Relaxed surfaces of GdLa2O3 (Immm)

Miller indices refer to the conventional cell with roughly a = 3.6 Å, b = 10.7 Å, c = 5.1 Å. A slab's termination, or an adsorbate's site, needn't be the most stable one. Unless it was free, the lattice is the bulk crystal's, which may come from another functional.

A (001) slab (10 Gd, 20 La and 30 O atoms), relaxed in r2SCAN:
60
Lattice="7.0976 0 0 0 10.8239 0 0 0 25.7575" pbc="T T F"
O 1.77 1.625 7.734
O 5.319 1.625 7.734
O 1.77 9.199 7.734
O 5.319 9.199 7.734
La 3.545 3.527 7.849
La 7.093 3.527 7.849
La 3.545 7.296 7.849
La 7.093 7.296 7.849
Gd 3.546 0 8.022
Gd 7.094 0 8.022
O 1.77 5.412 8.041
O 5.318 5.412 8.041
La 1.769 1.873 10.333
La 5.318 1.873 10.333
O 3.545 3.819 10.307
O 7.093 3.819 10.307
O 3.545 7.005 10.307
O 7.093 7.005 10.307
La 1.769 8.951 10.333
La 5.318 8.951 10.333
O 3.543 0 10.406
O 7.092 0 10.406
Gd 1.77 5.412 10.373
Gd 5.319 5.412 10.373
Gd 3.543 0 12.879
Gd 7.092 0 12.879
O 1.769 1.606 12.879
O 5.318 1.606 12.879
La 3.543 3.548 12.879
La 7.092 3.548 12.879
O 1.769 5.412 12.879
O 5.318 5.412 12.879
La 3.543 7.275 12.879
La 7.092 7.275 12.879
O 1.769 9.218 12.879
O 5.318 9.218 12.879
O 3.544 0 15.352
O 7.093 0 15.352
La 1.768 1.873 15.424
La 5.317 1.873 15.424
Gd 1.768 5.412 15.384
Gd 5.316 5.412 15.384
La 1.768 8.951 15.424
La 5.317 8.951 15.424
O 3.542 3.819 15.45
O 7.091 3.819 15.45
O 3.542 7.005 15.45
O 7.091 7.005 15.45
Gd 3.541 0 17.736
Gd 7.09 0 17.736
O 1.768 5.412 17.717
O 5.317 5.412 17.717
La 3.542 3.527 17.909
La 7.091 3.527 17.909
La 3.542 7.296 17.909
La 7.091 7.296 17.909
O 1.767 1.625 18.024
O 5.316 1.625 18.024
O 1.767 9.199 18.024
O 5.316 9.199 18.024

A (130) slab (10 Gd, 20 La and 30 O atoms), relaxed in r2SCAN:
60
Lattice="7.9996 0 0 -3.1917 9.6009 0 0 0 26.017" pbc="T T F"
O 2.347 0.78 7.835
O 0.751 5.58 7.835
La 4.813 1.6 7.896
O 7.127 2.373 7.935
La 3.217 6.401 7.896
O 5.531 7.173 7.935
La 1.532 3.173 8.016
La -0.064 7.973 8.016
Gd 0.091 0.027 8.075
O 4.15 4.046 8.145
Gd -1.505 4.828 8.075
O 2.554 8.847 8.145
O 4.83 1.607 10.36
O 6.29 4.759 10.374
O 3.234 6.407 10.36
O 4.694 9.559 10.374
La 2.377 0.788 10.453
La -0.693 2.432 10.527
Gd 4.043 4.011 10.492
La 0.781 5.588 10.453
La -2.289 7.232 10.527
Gd 2.447 8.812 10.492
O 1.807 3.264 10.581
O 0.211 8.064 10.581
O 3.952 3.979 12.87
O 2.357 8.78 12.87
La 0.046 0.011 12.986
O 2.481 0.823 13.008
La 4.917 1.635 13.031
Gd 1.683 3.223 13.008
La -1.55 4.811 12.986
O 0.885 5.623 13.008
La 3.321 6.435 13.031
Gd 0.087 8.023 13.008
O -0.586 2.467 13.147
O -2.182 7.267 13.147
O 1.56 3.182 15.436
O -0.036 7.983 15.436
Gd -0.677 2.435 15.525
La 4.06 4.015 15.49
Gd -2.273 7.235 15.525
La 2.464 8.815 15.49
La 2.585 0.858 15.564
O 5.076 1.687 15.643
La 0.99 5.658 15.564
O 3.48 6.487 15.643
O 0.133 0.039 15.657
O -1.463 4.84 15.657
Gd 4.871 1.618 17.942
O -0.784 2.4 17.872
Gd 3.275 6.419 17.942
O -2.38 7.2 17.872
La 1.835 3.273 18.001
La 0.239 8.073 18.001
La 0.149 0.045 18.121
O 4.24 4.073 18.082
La -1.446 4.846 18.121
O 2.644 8.873 18.082
O 2.615 0.866 18.182
O 1.02 5.666 18.182

A (150) slab (12 Gd, 24 La and 36 O atoms), relaxed in r2SCAN:
72
Lattice="10.1175 0 0 -2.539 10.3923 0 0 0 26.1927" pbc="T T F"
La 2.524 6.847 7.739
La 7.583 6.847 7.739
O -0.026 6.943 8.158
O 5.032 6.943 8.158
O 2.518 8.998 8.505
O 7.577 8.998 8.505
Gd -0.012 9.217 8.654
Gd 5.047 9.217 8.654
O 2.525 1.131 9
O 7.584 1.131 9
La -0.005 1.073 9.189
La 5.054 1.073 9.189
La 2.522 3.486 9.604
La 7.581 3.486 9.604
O -0.007 3.63 9.957
O 5.051 3.63 9.957
O 2.519 6.046 10.076
O 7.577 6.046 10.076
Gd -0.007 6.028 10.255
Gd 5.052 6.028 10.255
O -0.009 8.351 10.812
O 5.05 8.351 10.812
La 2.52 8.55 11.039
La 7.579 8.55 11.039
La 2.528 0.508 11.576
La 7.587 0.508 11.576
O -0.001 0.734 11.677
O 5.057 0.734 11.677
O 2.521 3.088 12.031
O 7.58 3.088 12.031
Gd -0.009 3.044 12.236
Gd 5.05 3.044 12.236
O -0.008 5.396 12.548
O 5.051 5.396 12.548
La 2.522 5.538 12.831
La 7.58 5.538 12.831
La -0.006 7.884 13.362
La 5.053 7.884 13.362
O 2.524 8.026 13.644
O 7.583 8.026 13.644
Gd -2.534 10.378 13.956
Gd 2.525 10.378 13.956
O -0.006 10.334 14.162
O 5.053 10.334 14.162
O -0.003 2.295 14.515
O 5.056 2.295 14.515
La 2.527 2.521 14.617
La 7.586 2.521 14.617
La -0.004 4.872 15.154
La 5.055 4.872 15.154
O 2.525 5.071 15.38
O 7.583 5.071 15.38
Gd 2.523 7.394 15.937
Gd 7.582 7.394 15.937
O -0.003 7.376 16.117
O 5.056 7.376 16.117
O 2.523 9.792 16.236
O 7.582 9.792 16.236
La -0.006 9.936 16.589
La 5.052 9.936 16.589
La 0.001 1.956 17.003
La 5.06 1.956 17.003
O 2.53 1.898 17.193
O 7.589 1.898 17.193
Gd 2.528 4.204 17.539
Gd 7.587 4.204 17.539
O -0.003 4.424 17.688
O 5.056 4.424 17.688
O 2.542 6.479 18.035
O 7.601 6.479 18.035
La -0.008 6.575 18.454
La 5.051 6.575 18.454

A (010) slab (4 Gd, 8 La and 12 O atoms), relaxed in r2SCAN:
24
Lattice="6.1825 0 0 2.1022 5.8075 0 0 0 24.7539" pbc="T T F"
La 0 0 7.747
La 4.142 2.904 7.747
O 2.071 1.452 8.258
O 6.214 4.356 8.258
O 5.162 1.452 9.557
O 3.122 4.356 9.557
Gd 3.091 0 9.682
Gd 1.051 2.904 9.682
O 2.071 1.452 11.328
O 6.214 4.356 11.328
La 0 0 11.51
La 4.142 2.904 11.51
La 3.091 0 13.244
La 1.051 2.904 13.244
O 5.162 1.452 13.426
O 3.122 4.356 13.426
Gd 0 0 15.072
Gd 4.142 2.904 15.072
O 2.071 1.452 15.197
O 6.214 4.356 15.197
O 5.162 1.452 16.496
O 3.122 4.356 16.496
La 3.091 0 17.006
La 1.051 2.904 17.006
